Relaxed structures from a DFT study of interstitial H in amorphous InGaZnO4 of low density (5.24 g/cm³)

They can include metastable forms and reference structures, such as a clean host or a free molecule. Learned potentials proposed many of the starting structures, and made any amorphous part.

A periodic cell (24 Ga, 24 In, 96 O and 24 Zn atoms), relaxed in r2SCAN:
168
Lattice="13.4954 0 0 0 13.4954 0 0 0 13.4954" pbc="T T T"
O 9.735 1.52 0.136
Zn 11.717 1.667 0.075
O 4.718 11.045 0.209
In 8.887 13.125 0.214
O 4.508 1.017 0.33
Ga 6.01 7.837 0.378
O 2.006 12.634 0.367
O 12.983 0.203 0.638
O 1.94 9.638 0.561
O 12.811 10.412 0.603
Ga 0.732 5.963 0.72
O 2.523 6.341 0.72
O 6.03 6.013 0.8
Zn 8.483 2.735 0.859
O 0.544 4.143 1.01
Ga 11.071 10.504 1.049
In 5.728 12.607 1.027
Zn 8.998 8.232 1.084
O 10.531 12.239 1.123
Zn 2.109 3.017 1.238
Zn 3.017 11.094 1.255
Zn 0.394 9.126 1.549
O 4.656 8.141 1.616
O 7.727 12.252 1.688
Zn 1.09 0.012 1.881
O 3.67 3.812 1.857
In 4.207 5.827 1.894
O 13.412 7.13 1.866
O 11.764 2.057 2.091
O 10.263 7.418 2.266
In 4.373 1.913 2.415
Zn 13.022 3.456 2.435
In 11.667 13.434 2.361
O 2.1 1.499 2.637
Zn 11.704 6.312 2.633
O 8.7 2.898 2.734
O 5.014 0.004 2.787
O 8.509 9.258 2.786
O 11.272 10.123 2.909
O 11.398 4.452 3.014
Ga 7.982 10.97 2.991
O 5.96 3.056 3.094
Zn 4.813 9.473 3.076
O 3.361 10.787 3.135
O 13.328 12.503 3.186
Ga 10.421 2.626 3.318
O 6.184 10.853 3.327
Ga 10.126 8.771 3.508
O 0.456 9.504 3.519
O 10.217 0.704 3.638
Ga 12.77 10.854 3.818
O 4.633 5.904 3.869
Zn 0.592 7.483 3.908
Ga 7.401 2.403 3.951
O 0.284 3.446 4.254
O 2.367 7.817 4.315
O 9.123 11.586 4.34
Zn 2.28 9.813 4.36
O 12.553 6.508 4.53
In 5.653 12.515 4.462
O 7.311 0.645 4.575
In 1.821 2.208 4.605
Ga 8.967 13.378 4.662
O 3.851 2.58 4.829
In 5.217 4.195 4.79
In 12.073 4.382 5.039
O 5.029 8.818 5.028
O 10.448 3.047 5.131
O 10.349 8.358 5.266
In 3.907 7.086 5.446
O 7.11 3.483 5.465
O 12.288 11.074 5.58
Zn 10.453 11.534 5.892
O 6.712 11.353 5.98
Ga 6.304 9.558 6.059
O 2.156 10.61 6.249
O 4.512 13.017 6.158
O 2.086 0.976 6.279
Zn 4.166 1.437 6.355
In 11.918 7.268 6.382
O 9.741 13.403 6.376
O 4.747 5.408 6.512
Zn 10.421 1.784 6.609
O 7.584 8.406 6.767
Ga 9.354 8.781 6.758
Zn 2.585 12.514 6.752
O 12.02 5.205 6.949
O 0.036 8.436 6.889
O 12.231 2.186 7.103
In 0.137 10.605 7.142
O 3.031 7.709 7.296
O 9.696 10.483 7.33
In 7.246 3.025 7.434
In 0.535 1.242 7.691
O 5.399 2.018 7.71
In 5.736 11.964 7.712
O 1 3.392 7.786
O 10.518 7.812 7.84
In 3.44 9.72 7.803
O 5.536 9.744 7.85
Ga 12.703 3.808 7.911
O 0.852 12.586 7.864
O 8.899 1.979 8.048
Ga 1.336 7.75 7.99
Zn 8.769 13.426 8.113
Ga 5.053 5.413 8.307
O 3.715 11.821 8.426
O 6.786 4.681 8.612
Zn 6.791 8.117 8.574
O 12.4 10.858 8.811
O 1.646 9.383 8.938
Ga 10.585 10.767 8.931
O 7.009 13.05 8.908
Zn 1.846 4.585 8.98
O 0.823 6.313 8.986
O 5.363 7.009 9.199
O 10.057 12.492 9.233
O 3.771 4.511 9.257
O 8.371 7.214 9.527
O 13.312 1.023 9.628
In 5.507 1.194 9.566
Ga 10.137 7.803 9.644
O 12.173 3.774 9.664
In 0.085 12.412 9.893
Ga 7.819 5.486 9.97
Zn 8.883 2.399 10.102
O 9.204 4.326 10.218
O 9.929 9.55 10.215
Zn 10.91 5.03 10.289
Ga 3.528 12.098 10.269
Ga 12.141 2.095 10.501
O 11.487 6.822 10.472
O 7.086 1.965 10.646
O 10.435 1.406 10.685
Ga 1.825 9.642 10.803
O 5.039 13.03 10.777
O 2.164 13.193 10.773
O 1.728 4.154 10.949
In 0.13 6.727 10.887
O 3.555 10.345 10.865
Ga 10.469 13.056 10.927
Ga 3.564 3.867 11.023
Zn 7.008 12.438 11.031
O 4.246 2.141 11.147
Zn 5.185 6.683 11.067
O 6.857 10.505 11.174
O 0.651 10.917 11.265
O 6.982 5.854 11.541
O 12.161 12.706 11.489
O 1.653 7.991 11.58
O 9.096 12.173 11.825
In 8.671 9.961 11.962
Zn 5.175 10.165 12.039
O 4.529 5.004 12.075
O 12.518 2.741 12.189
O 4.868 8.129 12.347
Ga 0.608 3.671 12.386
In 2.857 0.657 12.496
In 5.974 1.734 12.45
O 0.002 5.568 12.539
Ga 6.226 4.872 12.884
O 6.923 13.428 12.884
O 1.809 2.349 12.984
In 0.075 11.974 12.997
In 3.027 8.136 13.349
O 6.934 3.289 13.425
O 7.579 8.521 13.369
O 10.018 9.524 13.456

A periodic cell (24 Ga, 1 H, 24 In, 96 O and 24 Zn atoms, net moment 1 μB), relaxed in r2SCAN:
169
Lattice="13.4954 0 0 0 13.4954 0 0 0 13.4954" pbc="T T T"
Zn 11.677 1.737 0.017
O 9.945 9.565 0.105
O 4.672 11.078 0.07
O 9.72 1.536 0.15
Ga 6.043 7.639 0.209
O 4.469 0.866 0.308
In 8.929 13.13 0.379
O 12.907 0.301 0.531
O 1.878 12.547 0.467
O 12.791 10.382 0.648
O 6.071 5.844 0.717
Ga 0.764 5.93 0.736
O 2.55 6.275 0.685
Zn 8.442 2.768 0.786
O 2.066 9.459 0.786
O 0.663 4.093 0.968
Ga 11.056 10.521 1.148
Zn 3.039 11.049 1.076
In 5.777 12.48 1.091
Zn 8.881 8.318 1.218
O 10.622 12.271 1.18
Zn 2.064 2.727 1.252
O 4.731 7.942 1.501
Zn 0.378 9.098 1.551
O 3.686 3.604 1.682
In 4.221 5.596 1.77
O 7.759 12.241 1.839
O 13.431 7.123 1.866
O 11.815 2.17 2.048
In 11.793 0.064 2.314
Zn 13.074 3.549 2.4
O 10.158 7.497 2.371
Zn 1.513 12.995 2.391
In 4.494 1.869 2.469
O 8.793 3.186 2.608
Zn 11.673 6.44 2.641
O 2.169 1.339 2.712
O 5.866 10.735 2.844
O 5.232 0.007 2.861
O 11.482 4.568 2.977
Zn 5.292 8.915 2.999
O 8.315 9.319 3.046
O 11.182 10.148 3.006
O 6.01 3.18 3.081
O 2.826 11.531 3.093
Ga 10.46 2.706 3.234
Ga 7.736 11.055 3.236
O 13.299 12.497 3.264
O 10.181 0.784 3.475
O 0.444 9.587 3.534
Ga 9.998 8.834 3.617
O 4.21 5.766 3.798
Ga 7.575 2.875 3.949
Zn 0.611 7.565 3.92
Ga 12.686 10.868 3.883
In 4.692 11.964 4.126
O 0.357 3.53 4.218
O 2.399 8.017 4.241
Zn 2.232 9.98 4.276
O 12.582 6.609 4.535
O 8.903 11.805 4.483
In 1.84 2.235 4.595
Ga 8.978 0.143 4.687
O 3.893 2.542 4.733
H 3.868 10.034 4.71
In 5.146 4.243 4.775
O 5.37 8.333 4.834
O 7.714 1.405 5.05
In 12.13 4.451 4.998
O 10.516 3.105 5.058
O 10.321 8.381 5.34
O 7.164 4.042 5.383
In 3.786 7.052 5.418
O 6.356 11.121 5.453
O 12.185 11.065 5.627
Zn 10.363 11.62 5.892
O 4.314 12.957 5.939
Ga 6.275 9.37 6.007
Zn 4.231 1.385 6.243
O 2.027 10.71 6.247
O 2.074 1.061 6.308
In 11.916 7.317 6.399
O 9.898 13.493 6.35
O 4.633 5.41 6.485
Zn 10.476 1.883 6.586
O 7.625 8.42 6.849
Ga 9.387 8.844 6.848
Zn 2.479 12.6 6.797
O 12.02 5.262 6.915
O 0.016 8.499 6.901
O 12.267 2.267 7.119
In 7.336 2.925 7.087
O 2.976 7.823 7.228
In 0.048 10.667 7.182
In 5.695 11.961 7.291
O 9.641 10.565 7.371
O 5.421 2.113 7.551
O 5.428 9.789 7.64
In 0.559 1.343 7.744
O 1.01 3.495 7.785
In 3.359 9.84 7.792
Ga 12.712 3.899 7.913
O 10.583 7.91 7.911
O 0.791 12.653 7.899
O 8.949 2.047 8.004
Ga 1.313 7.822 8.005
Zn 8.808 13.48 8.013
Ga 5.128 5.297 8.236
O 6.93 13.166 8.31
O 3.751 11.924 8.35
O 6.841 4.535 8.531
Zn 6.905 7.921 8.561
O 12.346 10.924 8.865
Zn 1.87 4.665 8.987
O 0.832 6.387 9.013
O 1.605 9.46 8.952
Ga 10.53 10.82 8.988
O 5.408 6.937 9.102
O 3.787 4.572 9.246
O 9.892 12.506 9.31
In 5.704 1.156 9.366
O 8.452 7.09 9.522
O 13.401 1.084 9.697
O 12.179 3.834 9.658
Ga 10.168 7.797 9.7
Ga 7.835 5.36 9.907
In 0.117 12.451 9.941
Zn 8.901 2.342 10.052
Ga 3.688 12.152 10.21
O 9.211 4.245 10.322
O 9.914 9.546 10.259
Zn 10.897 5.007 10.402
Ga 12.185 2.158 10.503
O 11.49 6.809 10.548
O 7.312 1.41 10.659
O 10.501 1.436 10.684
O 5.234 13.031 10.674
Ga 1.85 9.73 10.81
O 3.611 10.364 10.757
O 2.289 13.176 10.779
O 4.486 2.188 10.931
O 1.761 4.123 10.924
In 0.134 6.77 10.919
Ga 3.591 3.793 10.958
Zn 5.121 6.571 10.954
Ga 10.433 13.106 10.964
O 6.917 10.561 11.226
Zn 7.122 12.514 11.217
O 6.918 5.747 11.437
O 0.692 10.986 11.357
O 12.121 12.654 11.446
O 1.661 8.068 11.585
O 9.131 12.2 11.946
In 8.706 9.989 12.019
Zn 5.206 10.121 11.956
O 4.463 4.978 12.057
O 12.525 2.844 12.181
O 4.879 8.06 12.242
In 5.918 1.534 12.364
Ga 0.675 3.664 12.388
O 0.051 5.584 12.546
In 2.752 0.481 12.631
Ga 6.181 4.725 12.764
O 1.866 2.295 12.905
In 13.421 12.036 13.064
O 6.962 13.377 13.06
O 6.888 3.143 13.272
In 3.056 8.044 13.294
O 7.581 8.468 13.371

A periodic cell (24 Ga, 1 H, 24 In, 96 O and 24 Zn atoms, net moment 1 μB), relaxed in HSE06:
169
Lattice="13.4954 0 0 0 13.4954 0 0 0 13.4954" pbc="T T T"
Zn 11.651 1.763 0.003
Ga 6.069 7.5 0.051
O 9.918 9.574 0.086
O 9.695 1.545 0.153
O 4.456 0.786 0.251
In 8.933 13.137 0.33
O 4.81 10.887 0.374
O 12.862 0.3 0.487
O 1.855 12.554 0.507
O 12.765 10.376 0.597
O 6.054 5.774 0.699
Ga 0.772 5.91 0.74
O 2.56 6.262 0.733
Zn 8.418 2.781 0.787
O 2.113 9.423 0.795
O 0.652 4.084 0.975
Ga 11.039 10.523 1.123
Zn 2.957 11.075 1.088
In 5.765 12.641 1.095
Zn 8.865 8.318 1.199
O 10.599 12.271 1.175
Zn 2.076 2.747 1.284
O 4.753 7.92 1.341
Zn 0.376 9.104 1.495
O 3.674 3.631 1.776
In 4.24 5.613 1.806
O 13.421 7.115 1.835
O 7.747 12.278 1.785
Zn 5.205 9.595 1.909
O 11.816 2.165 2.04
In 11.791 0.065 2.284
Zn 13.066 3.548 2.414
O 10.141 7.484 2.356
Zn 1.556 12.99 2.473
In 4.467 1.944 2.63
O 8.796 3.195 2.607
Zn 11.66 6.43 2.612
O 2.174 1.352 2.773
O 5.209 0.081 2.885
O 11.471 4.565 2.964
O 8.354 9.354 2.992
O 11.15 10.163 2.98
O 5.94 10.842 3.014
O 6.023 3.227 3.136
Ga 10.462 2.702 3.221
Ga 7.816 11.093 3.174
O 2.927 11.458 3.197
O 13.292 12.488 3.226
O 10.201 0.781 3.472
O 0.381 9.57 3.468
Ga 10.006 8.82 3.597
O 4.421 5.902 3.808
Ga 12.661 10.866 3.845
Zn 0.579 7.57 3.863
Ga 7.604 2.923 3.974
O 0.354 3.573 4.23
In 4.722 12.064 4.203
O 2.344 8.024 4.303
Zn 2.149 9.98 4.311
H 5.826 7.842 4.356
O 12.556 6.621 4.53
O 8.856 11.837 4.499
In 1.811 2.272 4.637
Ga 8.98 0.174 4.68
O 3.869 2.623 4.769
In 5.182 4.292 4.804
O 7.724 1.434 5.031
O 10.517 3.116 5.04
In 12.109 4.476 4.981
O 5.322 8.32 5.022
O 10.317 8.378 5.325
O 7.195 4.088 5.411
In 3.653 7.006 5.451
O 12.19 11.086 5.593
O 6.227 11.159 5.586
Zn 10.361 11.641 5.889
O 4.296 13.023 6.012
Ga 6.29 9.435 6.12
O 2.083 10.693 6.235
O 9.89 0.014 6.34
O 2.06 1.103 6.333
Zn 4.187 1.46 6.302
In 11.923 7.325 6.396
O 4.558 5.396 6.489
Zn 10.474 1.902 6.578
Ga 9.397 8.827 6.84
Zn 2.474 12.607 6.82
O 12.021 5.272 6.895
O 7.632 8.434 6.86
O 13.478 8.529 6.97
O 12.266 2.271 7.109
In 7.342 2.989 7.12
In 0.042 10.695 7.144
O 2.927 7.807 7.26
O 9.675 10.544 7.351
In 5.632 11.994 7.402
O 5.446 2.157 7.565
In 0.544 1.361 7.753
O 0.985 3.512 7.804
In 3.354 9.809 7.796
O 5.436 9.755 7.756
Ga 12.69 3.905 7.899
O 10.556 7.862 7.904
O 0.777 12.653 7.879
Zn 8.795 0.013 7.999
O 8.943 2.076 7.997
Ga 1.28 7.847 8.069
Ga 5.1 5.308 8.229
O 3.714 11.873 8.403
O 6.93 13.166 8.357
O 6.824 4.583 8.535
Zn 6.86 7.997 8.605
O 12.352 10.932 8.837
Zn 1.828 4.694 9.014
O 1.659 9.458 9.017
Ga 10.539 10.83 8.97
O 0.797 6.417 9.077
O 5.381 6.94 9.08
O 3.761 4.612 9.26
O 9.891 12.511 9.279
In 5.713 1.184 9.362
O 12.118 3.824 9.63
O 8.407 7.143 9.562
O 13.367 1.07 9.681
Ga 10.141 7.807 9.696
Ga 7.802 5.408 9.924
In 0.088 12.446 9.918
Zn 8.898 2.381 10.056
O 9.913 9.563 10.241
O 9.172 4.291 10.337
Ga 3.667 12.178 10.251
Zn 10.88 5.012 10.415
Ga 12.17 2.163 10.488
O 11.444 6.829 10.584
O 10.487 1.444 10.683
O 7.298 1.46 10.651
O 5.233 13.04 10.653
O 2.27 13.206 10.796
O 4.485 2.184 10.903
Ga 3.562 3.758 10.932
O 1.741 4.042 10.907
Zn 5.036 6.504 10.899
Ga 1.844 9.757 10.867
Ga 10.418 13.114 10.928
In 0.069 6.831 10.96
O 3.579 10.45 10.961
Zn 7.109 12.503 11.185
O 6.901 10.553 11.267
O 0.677 11.024 11.36
O 12.092 12.638 11.413
O 6.861 5.749 11.456
O 1.611 8.097 11.632
O 9.12 12.204 11.913
O 4.421 4.935 12.047
In 8.714 9.997 11.992
Zn 5.213 10.075 12.003
O 12.524 2.848 12.161
O 4.854 8.02 12.164
In 5.895 1.514 12.328
Ga 0.672 3.653 12.391
O 0.097 5.581 12.537
In 2.693 0.489 12.647
Ga 6.131 4.663 12.738
O 1.871 2.307 12.946
In 13.377 12.048 13.045
O 6.957 13.376 13.024
O 6.848 3.103 13.27
In 3.049 7.988 13.266
O 7.55 8.461 13.357

A periodic cell (24 Ga, 1 H, 24 In, 96 O and 24 Zn atoms, charge -1), relaxed in r2SCAN:
169
Lattice="13.4954 0 0 0 13.4954 0 0 0 13.4954" pbc="T T T"
Zn 11.637 1.747 0.013
O 4.638 11.083 0.045
O 9.68 1.508 0.177
Ga 6.021 7.619 0.204
O 9.908 9.569 0.169
O 4.432 0.876 0.289
O 1.833 12.563 0.403
O 12.851 0.3 0.514
In 8.879 13.108 0.497
O 12.761 10.377 0.638
O 6.059 5.822 0.708
Ga 0.739 5.937 0.724
O 2.527 6.271 0.651
O 2.01 9.464 0.684
Zn 8.412 2.757 0.8
O 0.659 4.098 0.955
Zn 2.99 11.048 1.037
Zn 2.061 2.727 1.221
Ga 11.042 10.528 1.186
O 10.596 12.273 1.237
In 5.771 12.392 1.167
Zn 8.807 8.383 1.316
O 4.691 7.914 1.481
O 3.696 3.588 1.644
Zn 0.374 9.114 1.562
In 4.189 5.592 1.748
O 13.403 7.123 1.851
O 11.803 2.209 2.027
O 7.719 12.322 2.041
In 11.783 0.093 2.32
In 4.468 1.835 2.439
Zn 13.078 3.567 2.397
O 10.101 7.514 2.435
Zn 1.49 12.993 2.364
O 8.787 3.208 2.612
O 2.126 1.355 2.688
Zn 11.649 6.487 2.659
O 5.803 10.709 2.785
O 5.105 13.447 2.871
O 11.485 4.598 2.98
Zn 5.266 8.891 2.991
O 11.188 10.14 3.026
O 2.699 11.52 2.981
O 6.009 3.111 3.074
O 8.283 9.375 3.142
Ga 10.468 2.763 3.237
O 13.27 12.509 3.264
O 10.212 0.851 3.502
O 0.414 9.565 3.525
Ga 7.638 11.097 3.464
Ga 9.975 8.878 3.663
O 4.164 5.715 3.777
Ga 7.576 2.85 3.948
Zn 0.634 7.574 3.928
Ga 12.693 10.871 3.893
In 4.52 11.857 4.072
O 0.354 3.531 4.219
O 2.418 8.022 4.229
Zn 2.231 9.998 4.32
O 12.591 6.624 4.543
O 9.054 11.84 4.486
In 1.833 2.222 4.585
Ga 9.043 0.162 4.715
O 3.883 2.531 4.722
In 5.14 4.223 4.75
O 5.5 8.186 4.762
H 3.941 10.266 4.923
In 12.147 4.481 5.001
O 7.755 1.406 5.082
O 10.518 3.154 5.073
O 6.603 11.047 5.303
O 7.152 4.026 5.371
In 3.816 7.058 5.376
O 10.344 8.41 5.374
O 12.204 11.071 5.642
Ga 6.327 9.314 5.896
Zn 10.402 11.638 5.93
O 4.364 12.953 5.893
Zn 4.267 1.367 6.212
O 1.951 10.761 6.249
O 2.084 1.059 6.305
O 9.95 0.031 6.395
In 11.934 7.335 6.411
O 4.645 5.402 6.465
Zn 10.487 1.922 6.598
Zn 2.498 12.62 6.806
O 12.037 5.279 6.927
O 7.66 8.409 6.853
O 0.029 8.508 6.919
Ga 9.41 8.875 6.877
O 12.283 2.28 7.124
In 7.344 2.898 7.071
In 5.772 11.947 7.133
O 3.006 7.839 7.195
In 0.042 10.683 7.21
O 9.649 10.592 7.411
O 5.426 2.111 7.55
O 5.432 9.845 7.46
In 3.367 9.883 7.659
In 0.572 1.35 7.756
O 1.022 3.501 7.789
Ga 12.726 3.91 7.918
O 10.609 7.939 7.938
O 0.796 12.685 7.921
O 8.955 2.059 8.031
Ga 1.355 7.842 7.993
Zn 8.835 13.482 8.034
Ga 5.146 5.283 8.211
O 6.941 13.168 8.213
O 3.798 11.936 8.304
O 6.862 4.524 8.523
Zn 6.973 7.822 8.519
O 1.648 9.488 8.916
O 12.337 10.95 8.885
Zn 1.892 4.681 8.973
O 0.859 6.398 8.989
Ga 10.527 10.831 9.036
O 5.438 6.926 9.079
O 3.804 4.584 9.238
In 5.729 1.107 9.342
O 9.842 12.495 9.385
O 8.495 7.037 9.529
O 13.408 1.103 9.717
O 12.171 3.834 9.657
Ga 10.189 7.791 9.719
Ga 7.847 5.319 9.922
In 0.139 12.469 9.952
Zn 8.895 2.309 10.08
Ga 3.713 12.145 10.161
O 9.92 9.534 10.297
O 9.216 4.209 10.374
Zn 10.897 4.993 10.438
Ga 12.178 2.161 10.512
O 11.505 6.794 10.558
O 7.335 1.307 10.672
O 10.503 1.427 10.721
O 3.632 10.373 10.747
O 5.252 13.016 10.674
O 2.313 13.181 10.724
Ga 1.875 9.742 10.777
O 4.529 2.193 10.898
Ga 3.6 3.778 10.94
O 1.767 4.119 10.905
Zn 5.126 6.562 10.933
In 0.155 6.769 10.896
Ga 10.416 13.1 11.032
O 6.932 10.565 11.248
O 0.704 10.982 11.341
Zn 7.149 12.518 11.262
O 6.912 5.724 11.433
O 12.119 12.636 11.441
O 1.687 8.063 11.525
O 4.453 4.972 12.043
Zn 5.208 10.13 11.954
O 9.136 12.196 12.036
In 8.707 9.985 12.06
O 12.503 2.867 12.185
O 4.881 8.047 12.222
In 5.903 1.479 12.37
Ga 0.669 3.668 12.372
O 0.05 5.585 12.522
In 2.736 0.469 12.597
Ga 6.162 4.7 12.757
O 1.848 2.29 12.875
In 13.4 12.025 13.059
O 6.935 13.327 13.131
O 6.88 3.114 13.242
In 3.048 8.041 13.265
O 7.552 8.478 13.416

A periodic cell (24 Ga, 1 H, 24 In, 96 O and 24 Zn atoms, charge -1), relaxed in HSE06:
169
Lattice="13.4954 0 0 0 13.4954 0 0 0 13.4954" pbc="T T T"
Zn 11.621 1.766 0.001
O 4.645 11.098 0.073
O 9.662 1.507 0.193
Ga 6.022 7.612 0.209
O 9.908 9.567 0.157
O 4.426 0.901 0.268
O 1.806 12.57 0.407
O 12.789 0.278 0.481
In 8.873 13.11 0.489
O 12.743 10.386 0.612
O 6.035 5.813 0.701
Ga 0.754 5.928 0.715
O 2.54 6.277 0.669
O 2.024 9.459 0.697
Zn 8.407 2.775 0.805
O 0.66 4.101 0.959
Zn 2.977 11.061 1.035
Zn 2.076 2.742 1.227
Ga 11.033 10.53 1.18
In 5.781 12.398 1.173
Zn 8.816 8.372 1.305
O 10.558 12.261 1.268
O 4.713 7.915 1.495
Zn 0.363 9.127 1.536
O 3.705 3.596 1.666
In 4.194 5.596 1.763
O 13.407 7.119 1.826
O 11.799 2.206 2.021
O 7.714 12.327 2.031
In 11.766 0.093 2.299
In 4.472 1.841 2.437
Zn 13.08 3.554 2.4
O 10.096 7.501 2.437
Zn 1.491 12.998 2.377
O 8.787 3.209 2.624
Zn 11.653 6.481 2.643
O 2.133 1.365 2.708
O 5.81 10.726 2.809
O 5.081 13.45 2.851
O 11.495 4.596 2.974
Zn 5.297 8.897 3
O 11.19 10.118 3.012
O 2.703 11.529 2.992
O 6 3.101 3.1
O 8.292 9.381 3.131
Ga 10.471 2.762 3.237
O 13.247 12.508 3.235
O 10.233 0.855 3.512
O 0.408 9.571 3.504
Ga 7.646 11.101 3.458
Ga 9.973 8.865 3.657
O 4.183 5.723 3.782
Zn 0.633 7.581 3.896
Ga 12.685 10.872 3.873
Ga 7.575 2.852 3.957
In 4.517 11.869 4.07
O 0.359 3.523 4.226
O 2.413 8.021 4.245
Zn 2.224 9.999 4.316
O 12.596 6.628 4.541
O 9.052 11.848 4.477
In 1.841 2.23 4.595
Ga 9.049 0.165 4.704
O 3.874 2.559 4.754
In 5.139 4.231 4.756
O 5.5 8.195 4.778
In 12.159 4.49 4.983
H 3.96 10.293 4.951
O 7.766 1.404 5.064
O 10.543 3.162 5.066
O 6.615 11.05 5.322
O 7.143 4.018 5.382
In 3.82 7.068 5.373
O 10.341 8.394 5.369
O 12.208 11.078 5.622
Ga 6.32 9.326 5.911
Zn 10.398 11.64 5.925
O 4.363 12.962 5.89
Zn 4.27 1.376 6.224
O 2.064 1.063 6.305
O 1.933 10.76 6.253
O 9.941 0.03 6.389
In 11.938 7.328 6.405
O 4.657 5.422 6.459
Zn 10.486 1.92 6.585
Zn 2.487 12.623 6.81
O 12.062 5.273 6.905
O 7.655 8.428 6.869
Ga 9.413 8.853 6.872
O 0.005 8.507 6.963
O 12.279 2.261 7.132
In 7.338 2.927 7.092
In 5.754 11.948 7.123
O 2.99 7.847 7.181
In 0.025 10.687 7.19
O 9.685 10.563 7.402
O 5.405 9.863 7.453
O 5.452 2.094 7.562
In 3.351 9.887 7.641
In 0.563 1.348 7.757
O 1.004 3.491 7.803
Ga 12.711 3.895 7.906
O 10.596 7.894 7.927
O 0.777 12.687 7.917
O 8.938 2.064 8.024
Ga 1.356 7.847 8.008
Zn 8.822 13.479 8.023
Ga 5.144 5.303 8.208
O 6.932 13.144 8.204
O 3.78 11.932 8.302
O 6.864 4.548 8.525
Zn 6.992 7.812 8.535
O 1.679 9.477 8.932
O 12.341 10.943 8.87
Zn 1.874 4.672 8.99
O 0.878 6.416 9.03
Ga 10.533 10.826 9.03
O 5.443 6.932 9.085
O 3.8 4.58 9.209
In 5.757 1.089 9.343
O 9.837 12.482 9.378
O 8.508 7.031 9.545
O 12.141 3.816 9.636
O 13.401 1.09 9.71
Ga 10.2 7.786 9.715
Ga 7.852 5.319 9.935
In 0.127 12.463 9.936
Zn 8.908 2.309 10.082
Ga 3.713 12.153 10.158
O 9.929 9.527 10.29
O 9.216 4.213 10.39
Ga 12.179 2.154 10.502
Zn 10.909 4.983 10.465
O 11.511 6.797 10.573
O 7.344 1.303 10.672
O 10.511 1.413 10.726
O 5.262 13.008 10.653
O 2.331 13.192 10.742
Ga 1.883 9.755 10.785
O 3.629 10.396 10.777
O 4.576 2.199 10.878
Ga 3.632 3.768 10.9
O 1.797 4.051 10.901
Zn 5.135 6.575 10.941
In 0.149 6.808 10.913
Ga 10.413 13.087 11.02
O 6.942 10.553 11.275
O 0.715 11.006 11.329
Zn 7.144 12.507 11.272
O 6.916 5.725 11.44
O 12.11 12.606 11.413
O 1.663 8.093 11.558
O 4.462 4.964 12.012
Zn 5.205 10.141 11.973
O 9.141 12.192 12.041
In 8.718 9.98 12.055
O 12.504 2.878 12.167
O 4.868 8.048 12.243
In 5.909 1.48 12.364
Ga 0.684 3.648 12.363
O 0.103 5.577 12.501
In 2.727 0.464 12.612
Ga 6.154 4.698 12.751
O 1.808 2.253 12.908
In 13.386 12.028 13.04
O 6.929 13.332 13.133
O 6.873 3.116 13.237
In 3.05 8.04 13.284
O 7.557 8.449 13.41
